Relaxed structures: amorphous In50Sn27Ga14Al9 oxide

A learned potential made each cell by melting and quenching, and DFT then relaxed it at 0 K.

A cell of the glass, with its volume free (Al4Ga5In19O62Sn10), relaxed in r2SCAN+rVV10:
100
Lattice="10.9178 0 0 0 10.9178 0 0 0 10.9178" pbc="T T T"
Al 6.434 3.457 0.337
O 0.987 1.075 0.359
O 2.882 9.767 0.412
O 4.151 6.269 0.779
O 4.721 3.327 0.883
O 7.613 4.71 0.931
O 10.749 3.612 1.05
Ga 6.738 8.947 1.037
Al 7.952 6.371 1.184
Al 10.837 7.584 1.189
O 8.9 1.071 1.455
In 10.667 0.009 1.592
In 8.852 3.196 1.647
O 4.88 8.723 1.558
O 1.48 6.935 1.747
In 1.456 4.745 1.765
O 9.588 6.517 1.913
O 6.684 2.388 2.018
O 0.218 9.045 2.138
O 6.867 7.213 2.237
In 3.935 10.516 2.211
O 7.743 9.533 2.523
O 3.352 1.506 2.843
In 4.846 6.739 2.809
Sn 4.766 3.066 2.873
In 7.252 0.591 2.99
O 3.04 4.181 3.124
O 5.661 4.87 3.168
O 0.121 0.872 3.476
Sn 1.53 8.132 3.47
O 9.039 3.72 3.742
O 0.718 5.051 3.651
O 5.394 10.801 3.654
O 2.72 9.743 3.808
Ga 7.417 8.114 3.881
Sn 9.865 5.754 4.024
O 3.041 6.896 4.033
O 8.007 6.305 4.426
In 1.995 1.036 4.531
Ga 2.387 5.177 4.542
O 10.885 7.565 4.536
O 5.644 7.895 4.476
Sn 9.926 2.102 4.639
O 5.844 2.663 4.621
O 8.328 0.886 4.768
In 6.747 4.677 4.924
O 0.853 2.795 5.111
In 4.639 9.493 5.214
O 8.405 8.814 5.294
O 3.449 1.703 5.932
Al 5.218 1.657 5.883
O 4.937 5.125 6.001
O 9.99 5.499 6.026
O 1.228 10.673 6.127
O 5.743 0.039 6.292
O 2.066 5.39 6.317
In 9.723 7.618 6.418
In 7.915 10.466 6.472
O 3.354 8.581 6.638
O 9.716 2.293 6.665
In 0.408 4.058 6.772
O 7.468 4.166 7.011
In 3.686 6.552 7.119
Ga 1.747 9.275 7.241
O 5.336 2.412 7.527
In 10.916 0.728 7.599
O 9.686 9.957 7.567
O 0.538 7.876 7.685
O 6.773 9.153 7.686
Sn 5.649 4.438 7.804
Sn 3.31 2.293 7.929
O 1.314 2.373 7.91
O 5.631 6.445 8.131
In 8.405 2.819 8.27
O 3.598 4.345 8.288
O 7.559 0.785 8.379
O 8.902 7.461 8.395
O 3.746 0.274 8.583
O 10.748 4.549 8.741
In 5.713 10.596 8.74
O 1.178 10.179 8.848
Sn 6.962 7.647 8.902
Ga 10.126 8.87 9.115
In 0.917 6.259 9.187
O 2.865 7.089 9.172
O 9.946 1.706 9.331
O 5.277 8.66 9.71
O 5.881 4.322 9.78
O 2.881 2.286 9.962
Sn 2.354 0.307 10.093
In 0.621 2.99 10.095
Sn 8.39 0.627 10.339
O 7.725 2.561 10.376
In 3.833 4.569 10.411
O 10.863 7.632 10.385
O 1.789 4.806 10.636
O 9.608 9.98 10.569
O 7.585 7.587 10.822
Sn 3.781 7.98 10.773
O 6.676 10.566 10.863

A cell of the glass, with its volume free (Al3Ga6In19O62Sn10), relaxed in r2SCAN+rVV10:
100
Lattice="10.8558 0 0 0 10.8558 0 0 0 10.8558" pbc="T T T"
O 9.603 7.236 0.243
O 2.65 3.689 0.44
In 1.967 6.283 0.401
O 5.885 3.721 0.466
Sn 0.605 3.12 0.634
O 1.456 1.344 0.816
O 0.239 9.662 0.846
Ga 4.339 4.68 0.92
In 4.047 8.546 0.926
O 8.593 5.017 1.019
Ga 6.002 0.413 1.144
Sn 7.738 3.233 1.31
O 0.509 4.947 1.295
O 8.34 9.732 1.346
O 3.742 6.568 1.597
O 4.485 1.302 1.861
O 7.383 1.327 1.902
O 9.855 2.64 2.009
Sn 10.004 6.24 1.989
O 0.951 7.22 2.088
O 5.648 9.613 2.051
O 2.939 9.523 2.404
O 4.226 4.321 2.749
O 6.489 6.899 2.739
Sn 1.002 9.108 2.69
In 9.153 0.602 2.769
Sn 7.386 8.636 2.776
O 6.998 3.645 3.122
O 9.263 7.761 3.103
O 0.26 0.038 3.269
In 5.084 2.596 3.455
O 9.566 5.252 3.737
In 3.864 6.17 3.676
In 4.455 9.998 3.929
O 8.135 10.109 3.949
In 7.206 5.474 4.078
Sn 10.092 3.48 4.353
O 9.168 1.763 4.628
O 1.151 3.006 4.595
O 0.824 8.522 4.602
O 5.695 1.008 4.679
In 1.219 0.911 4.849
O 6.226 8.911 4.836
O 2.218 5.753 4.886
O 3.623 8.06 4.861
O 3.071 0.178 5.081
In 9.88 7.464 5.138
O 5.365 5.826 5.159
O 3.891 3.011 5.373
Al 7.688 9.67 5.606
O 7.267 3.88 5.738
O 8.062 6.599 5.668
Ga 2.381 4.151 5.842
Ga 1.961 7.543 5.769
In 7.572 1.798 6.075
In 5.273 7.674 6.199
O 9.271 9.172 6.189
O 9.952 3.987 6.346
In 4.378 1.126 6.434
O 0.388 6.652 6.498
In 5.301 4.202 6.561
O 0.501 0.887 6.796
O 7.131 10.763 6.81
In 8.242 5.143 7.124
O 3.531 4.986 7.207
O 1.698 8.849 7.33
O 5.899 2.271 7.39
O 1.686 3.417 7.471
In 10.693 9.903 7.496
O 4.444 10.286 7.628
Sn 10.766 2.663 7.66
O 8.938 1.837 7.81
O 3.939 7.418 7.843
O 6.57 8.012 7.837
O 6.371 5.012 8.304
In 0.157 6.647 8.507
Sn 3.166 9.111 8.718
In 6.302 10.051 8.673
Ga 2.924 4.378 8.852
O 9.252 5.511 8.855
O 10.121 8.457 8.879
O 3.893 2.779 9.123
Sn 5.465 6.786 9.123
In 6.019 2.84 9.404
Al 9.03 1.285 9.497
O 1.41 5.375 9.461
O 10.5 0.133 9.587
O 8.1 10.531 9.632
O 10.573 2.684 9.72
O 2.556 10.756 9.804
O 4.936 8.79 9.936
O 4.097 5.544 10.051
O 5.535 0.748 10.236
O 7.961 2.475 10.28
Ga 8.325 6.046 10.346
O 2.369 8.152 10.386
O 6.805 6.943 10.552
Sn 9.392 9.218 10.584
Al 1.041 10.834 10.663
In 3.486 1.64 10.842

A cell of the glass, with its volume free (Al3Ga5In20O64Sn11), relaxed in r2SCAN+rVV10:
103
Lattice="10.9501 0 0 0 10.9501 0 0 0 10.9501" pbc="T T T"
O 6.741 2.453 0.058
In 10.734 8.087 0.084
O 6.771 10.744 0.182
O 9.734 1.791 0.483
O 1.628 8.899 0.602
O 2.217 2.98 0.78
O 3.949 10.216 0.819
Sn 0.691 4.202 0.901
O 7.166 4.725 1.007
O 4.224 5.109 1.109
In 7.513 6.752 1.074
Sn 5.551 3.545 1.308
In 8.699 0.272 1.483
O 1.518 5.942 1.49
O 9.785 4.371 1.651
O 9.923 7.332 1.848
In 5.493 0.105 1.885
O 4.423 1.985 1.995
O 7.089 8.608 2.066
Ga 3.244 6.003 2.426
In 2.75 9.52 2.35
O 7.198 0.96 2.629
Ga 2.538 2.165 2.561
O 3.966 7.675 2.581
O 1.877 0.476 2.939
O 0.956 3.35 2.86
O 9.659 9.966 2.878
O 7.84 6.368 3.182
In 0.456 6.725 3.242
O 5.594 4.132 3.256
Sn 8.733 8.258 3.312
Sn 9.978 3.431 3.447
O 4.611 10.129 3.615
O 9.849 1.484 3.723
In 5.665 8.286 3.737
O 1.327 8.708 3.665
In 0.224 10.774 4.049
O 8.097 3.441 4.086
O 2.346 6.012 4.121
O 3.118 2.993 4.161
Sn 6.974 5.128 4.42
In 7.785 1.371 4.528
Ga 4.871 3.018 4.596
O 10.762 4.941 4.617
O 10.018 7.507 4.674
O 7.464 8.836 4.699
O 5.699 1.442 4.888
O 5.541 6.547 4.933
In 1.757 4.123 5.246
In 2.465 8.08 5.3
Ga 4.55 0.077 5.443
O 5.73 4.164 5.843
O 2.942 10.076 5.814
O 8.382 0.366 6.138
O 8.196 5.246 6.061
O 0.293 10.522 6.104
Sn 9.99 6.159 6.2
O 0.888 2.415 6.299
O 5.623 9.807 6.314
Al 4.785 5.819 6.408
O 0.89 7.366 6.523
O 3.628 1.473 6.628
O 3.297 4.733 6.581
In 7.707 9.373 6.626
O 3.713 7.296 6.793
Sn 1.852 0.606 6.912
O 0.343 4.973 7.315
O 8.979 7.388 7.432
O 9.058 2.701 7.463
In 7.288 3.877 7.46
Al 8.991 0.863 7.728
In 0.04 8.95 7.689
O 5.856 5.83 7.87
In 4.688 8.902 7.89
In 3.86 3.231 7.985
O 5.84 2.594 8.121
Sn 0.034 3.131 8.096
In 1.946 6.363 8.14
O 9.251 9.935 8.07
O 6.755 8.578 8.387
O 1.758 10.098 8.378
O 10.591 1.145 8.611
O 1.949 2.484 8.698
O 7.615 0.624 8.836
Sn 7.509 6.702 8.805
O 8.174 4.834 9.139
O 4.457 10.659 9.092
O 0.534 7.538 9.197
O 3.042 5.006 9.256
O 3.499 7.993 9.428
Sn 5.878 1.179 9.626
In 7.97 9.645 9.814
O 10.74 3.917 10.048
O 4.241 2.299 10.11
In 4.359 6.203 10.21
Sn 2.809 9.806 10.163
Al 2.553 2.054 10.308
Ga 10.802 0.668 10.379
O 6.202 6.904 10.415
O 8.65 7.631 10.352
O 1.678 0.581 10.678
In 8.599 3.603 10.853
O 9.839 10.094 10.887

A cell of the glass, with its volume free (Al4Ga5In19O62Sn10), relaxed in r2SCAN+rVV10:
100
Lattice="10.8663 0 0 0 10.8663 0 0 0 10.8663" pbc="T T T"
O 4.529 4.771 0.015
O 2.819 9.9 0.188
O 9.363 3.213 0.277
Sn 1.186 2.237 0.418
In 7.123 9.67 0.533
O 3.259 6.905 0.688
O 10.727 0.469 0.804
O 1.784 4.331 0.796
Sn 8.946 1.378 0.896
In 5.382 6.574 0.892
O 2.971 1.705 1.01
O 7.604 6.04 1.179
O 6.495 3.432 1.533
Sn 2.445 8.505 1.454
O 0.549 8.212 1.771
O 4.907 0.295 1.904
O 6.211 8.335 1.861
In 8.619 4.266 1.984
O 8.173 10.67 2.021
O 0.463 2.725 2.137
In 10.119 9.742 2.371
Al 1.108 4.412 2.533
O 10.371 5.262 2.482
O 8.791 2.213 2.736
Ga 3.487 1.204 2.937
O 5.077 5.796 2.895
O 9.135 7.92 3.033
O 3.452 8.604 3.15
O 1.841 6.04 3.183
O 3.796 2.965 3.315
Sn 5.551 3.807 3.264
In 7.319 6.924 3.283
In 5.421 9.661 3.321
O 1.857 0.4 3.516
Sn 0.006 6.954 3.465
O 7.542 4.773 3.799
Ga 8.099 1.006 4.034
In 0.336 1.774 3.996
O 9.876 0.093 4.194
O 1.12 3.656 4.21
In 3.607 6.604 4.197
O 6.48 2.173 4.328
O 0.636 8.703 4.415
O 4.207 0.09 4.494
O 5.952 7.949 4.518
O 6.996 10.511 4.813
In 2.522 9.693 4.978
O 10.414 6.035 5.232
O 5.462 4.371 5.292
O 8.876 2.224 5.46
Sn 7.348 3.563 5.628
O 8.574 8.081 5.725
O 3.136 7.833 5.783
In 10.34 9.505 5.907
In 5.341 0.974 6.009
In 0.838 4.53 5.99
O 2.832 5.171 6.018
Sn 6.783 8.868 6.124
O 0.435 2.384 6.513
Ga 4.165 3.938 6.512
O 3.641 2.207 6.552
O 7.871 5.095 6.714
O 1.638 10.424 6.832
Sn 9.297 6.525 6.854
Al 9.696 1.758 6.967
O 5.243 9.976 6.97
O 6.541 2.288 7.159
O 5.781 7.329 7.224
O 9.725 0.044 7.319
In 3.517 6.641 7.49
O 10.489 8.043 7.526
In 1.986 1.596 7.634
O 10.722 5.225 7.738
O 4.645 4.893 8.006
O 7.484 9.298 8.079
O 8.963 2.612 8.28
In 6.544 5.635 8.386
O 8.41 6.578 8.711
Sn 5.566 8.771 8.691
O 3.613 8.289 8.752
In 2.161 9.708 8.874
Ga 7.212 2.161 8.954
In 9.374 9.611 8.965
O 3.102 0.677 9.094
O 2.238 5.885 9.164
In 0.486 6.96 9.208
O 0.867 2.58 9.364
In 10.041 4.033 9.356
O 7.03 3.971 9.637
O 0.459 9.003 9.749
O 6.166 7.231 9.953
O 8.024 0.668 10.1
O 5.504 1.967 10.099
O 5.524 10.033 10.209
O 10.171 5.86 10.499
Ga 8.53 6.799 10.591
Al 2.864 5.355 10.739
Sn 4.217 0.558 10.815
Al 5.762 3.557 10.806
O 8.785 8.643 10.767

A cell of the glass, with its volume free (Al3Ga6In19O64Sn11), relaxed in r2SCAN+rVV10:
103
Lattice="11.0084 0 0 0 11.0084 0 0 0 11.0084" pbc="T T T"
O 8.17 0.972 0.42
O 10.84 1.289 0.521
O 3.01 2.318 0.539
O 4.53 9.667 0.603
O 2.975 6.466 0.818
In 2.736 4.331 0.996
O 0.754 3.922 1.137
Sn 5.58 5.436 1.075
O 2.177 10.794 1.07
O 7.6 5.892 1.157
O 6.44 3.418 1.258
In 2.869 8.574 1.341
In 4.17 0.705 1.381
O 7.54 8.829 1.555
Al 10.798 2.586 1.718
In 10.355 5.395 1.7
O 0.75 8.631 1.663
O 9.331 3.574 1.839
Sn 7.926 10.778 2.027
In 0.399 10.713 2.196
O 4.28 4.582 2.406
O 6.058 0.268 2.482
O 9.585 7.106 2.55
O 5.68 6.827 2.81
Sn 7.67 7.132 2.772
Sn 7.602 3.378 2.89
O 9.524 10.132 3.084
O 3.799 1.712 3.243
O 0.247 1.757 3.212
O 8.348 1.583 3.342
O 0.779 5.787 3.319
In 0.238 7.769 3.482
O 3.267 8.113 3.489
O 7.852 5.199 3.794
O 1.734 10.768 3.884
O 2.157 3.579 4.132
O 6.12 2.921 4.24
Sn 4.249 3.651 4.165
Sn 5.191 8.097 4.277
In 5.571 0.772 4.449
Sn 2.048 1.603 4.43
O 7.273 8.248 4.397
Al 0.848 4.647 4.618
O 10.189 3.933 4.796
In 9.7 1.856 4.927
O 4.666 9.917 4.896
In 2.627 9.38 5.096
Ga 9.025 5.321 5.233
O 0.576 8.75 5.223
In 8.71 9.454 5.281
O 9.844 6.963 5.434
O 7.212 10.983 5.483
O 3.869 1.813 5.662
O 4.099 4.815 5.69
O 9.91 0.024 5.8
O 0.768 2.01 6.056
O 5.315 7.276 6.126
O 1.051 5.263 6.262
O 2.537 7.714 6.599
O 7.991 2.357 6.673
Ga 3.797 6.288 6.663
Sn 0.442 7.314 6.704
O 8.092 5.213 6.784
O 2.499 10.794 6.77
In 0.38 0.078 7.163
Ga 7.34 0.667 7.173
O 8.283 8.696 7.248
In 6.993 6.987 7.457
Sn 3.92 1.295 7.618
In 0.956 3.563 7.609
Sn 7.097 3.757 7.784
O 5.643 0.164 7.876
O 0.463 9.119 7.943
O 5.311 2.778 8.048
O 5.828 5.278 8.164
O 3.196 5.689 8.326
In 2.595 9.247 8.276
O 8.697 0.248 8.423
O 2.765 2.878 8.389
O 0.088 6.572 8.484
Ga 4.254 4.176 8.746
O 4.498 8.549 8.712
O 10.283 3.771 8.832
Al 8.531 9.546 8.799
O 0.422 1.266 8.862
O 3.306 0.121 9.227
Ga 9.758 5.512 9.226
O 8.151 6.411 9.153
O 7.765 2.959 9.561
O 6.991 9.293 9.61
In 9.559 1.74 9.763
Sn 5.225 10.164 9.761
In 3.809 6.901 9.935
In 0.197 7.974 10.248
O 2.171 8.393 10.152
O 9.457 8.971 10.162
In 1.792 1.135 10.448
O 5.427 1.01 10.646
O 4.4 4.555 10.58
In 7.7 7.643 10.794
Ga 6.788 2.156 10.932
O 10.27 6.22 10.876
O 5.647 6.996 10.856

A cell of the glass, with its volume free (Al4Ga5In19O62Sn10), relaxed in r2SCAN+rVV10:
100
Lattice="10.897 0 0 0 10.897 0 0 0 10.897" pbc="T T T"
O 4.03 0.85 0.215
O 10.174 7.027 0.337
Ga 0.733 10.418 0.292
O 6.782 2.568 0.374
O 2.925 3.404 0.568
O 1.717 8.836 0.713
O 10.039 9.657 0.879
O 10.141 3.9 1.002
O 2.037 6.36 1.076
O 1.471 0.922 1.227
O 5.54 5.236 1.341
Al 3.115 1.764 1.511
Sn 3.553 5.064 1.501
In 4.815 10 1.452
Ga 0.614 7.567 1.619
O 9.105 1.467 1.669
Sn 6.701 6.864 1.9
In 8.322 10.401 1.92
Al 6.361 2.062 2
O 6.388 0.306 2.107
O 4.715 2.541 2.344
O 7.847 5.117 2.305
O 4.985 8.03 2.27
O 8.014 8.323 2.442
In 0.177 1.814 2.477
O 3.612 0.209 2.741
Sn 9.691 4.778 2.795
O 10.607 6.501 3.031
O 2.364 2.487 3.114
O 1.168 8.431 3.257
O 3.32 5.471 3.429
O 7.118 2.562 3.534
O 10.812 3.406 3.701
In 2.13 10.167 3.821
O 0.261 0.215 3.86
O 6.409 6.531 3.902
Sn 4.197 1.755 4.162
In 4.372 7.22 4.228
O 8.207 10.586 4.153
In 7.025 4.577 4.33
In 7.742 8.345 4.484
In 2.096 4.049 4.56
Al 7.394 1.223 4.682
Sn 0.418 7.4 4.75
O 9.075 4.626 4.827
O 3.242 8.784 4.976
Ga 9.905 10.777 5.138
O 5.722 0.836 5.195
O 9.717 8.754 5.209
O 2.98 0.609 5.273
O 3.932 3.314 5.369
O 9.001 1.631 5.482
Al 10.057 3.212 5.488
O 1.097 5.668 5.47
O 6.075 8.825 5.551
O 0.903 2.867 5.887
O 4.825 6.285 6.047
O 6.781 3.814 6.243
O 7.958 6.85 6.192
In 4.453 10.044 6.238
O 0.641 7.887 6.694
O 10.832 0.114 6.876
In 1.877 1.411 6.874
In 4.918 4.379 6.949
Sn 6.153 7.396 7.08
O 9.678 3.415 7.239
In 9.383 7.958 7.33
In 8.249 4.858 7.464
In 1.254 5.935 7.628
O 2.902 10.549 7.606
O 3.032 4.769 7.655
O 4.846 8.66 7.885
In 9.591 1.484 7.998
In 1.187 9.367 8.1
O 6.392 5.711 8.219
O 9.914 6.088 8.188
O 7.568 8.39 8.417
O 2.715 2.119 8.665
O 5.208 0.474 8.799
O 1.976 7.557 8.854
O 10.093 9.057 8.962
O 7.803 1.589 9.092
O 5.123 3.507 9.194
Ga 3.323 0.481 9.393
O 1.125 4.74 9.402
In 6.043 9.527 9.354
Sn 2.962 3.934 9.472
Ga 6.042 1.923 9.571
O 1.576 10.674 9.633
O 8.323 4.301 9.804
O 10.392 1.729 9.879
In 6.294 5.112 10.222
In 10.221 5.233 10.183
O 3.912 5.731 10.312
Sn 2.946 7.57 10.531
Sn 8.876 8.411 10.45
O 4.415 8.921 10.596
Sn 8.828 2.498 10.803
O 7.309 6.971 10.871
O 7.46 9.786 10.87
